Relaxed structures from a DFT study of gaseous AlH(OSiMe3); name: hydrido(trimethylsiloxo)aluminium

They can include metastable forms and fragments. An ion may have rearranged or come apart. Learned potentials proposed many of the starting structures.

The neutral form of AlH(OSiMe3) (1 Al, 3 C, 10 H, 1 O and 1 Si atoms, doublet), relaxed in ωB97X-D3(BJ):
16
pbc="F F F"
Al -1.341 -2.274 1.773
H -2.139 -2.168 3.166
C 1.019 -1.088 -1.108
Si 0.02 0.054 -0.017
C -1.249 0.964 -1.042
C 1.148 1.271 0.838
O -0.764 -0.826 1.132
H 0.371 -1.823 -1.614
H 1.768 -1.645 -0.522
H 1.555 -0.521 -1.886
H -0.761 1.583 -1.813
H -1.925 0.26 -1.553
H -1.862 1.628 -0.412
H 1.685 1.892 0.104
H 1.899 0.75 1.454
H 0.575 1.942 1.498

The cation of AlH(OSiMe3) (1 Al, 3 C, 10 H, 1 O and 1 Si atoms, charge +1, singlet), relaxed in ωB97X-D3(BJ):
16
pbc="F F F"
Al -1.849 0.914 -0.996
H -3.056 1.847 -1.246
C -0.659 1.21 0.685
Si 0.14 -0.411 -0.326
C 1.829 0.101 -0.825
C -0.011 -1.836 0.819
O -0.965 -0.407 -1.559
H 0.155 1.052 1.414
H -1.561 1.157 1.33
H -0.501 2.267 0.386
H 1.832 1.045 -1.391
H 2.496 0.205 0.045
H 2.253 -0.68 -1.479
H 0.284 -2.752 0.279
H 0.657 -1.732 1.688
H -1.042 -1.98 1.176

The anion of AlH(OSiMe3) (1 Al, 3 C, 10 H, 1 O and 1 Si atoms, charge -1, singlet), relaxed in ωB97X-D3(BJ):
16
pbc="F F F"
Al 2.652 1.459 -1.127
H 1.366 2.597 -0.906
C -1.052 0.293 -1.332
Si 0.232 -0.19 -0.042
C -0.052 -2.011 0.373
C -0.116 0.799 1.521
O 1.742 0.01 -0.573
H -0.913 1.353 -1.601
H -0.93 -0.313 -2.246
H -2.081 0.153 -0.959
H 0.11 -2.639 -0.519
H -1.077 -2.19 0.74
H 0.657 -2.343 1.15
H 0.57 0.498 2.331
H -1.152 0.655 1.875
H 0.044 1.869 1.315
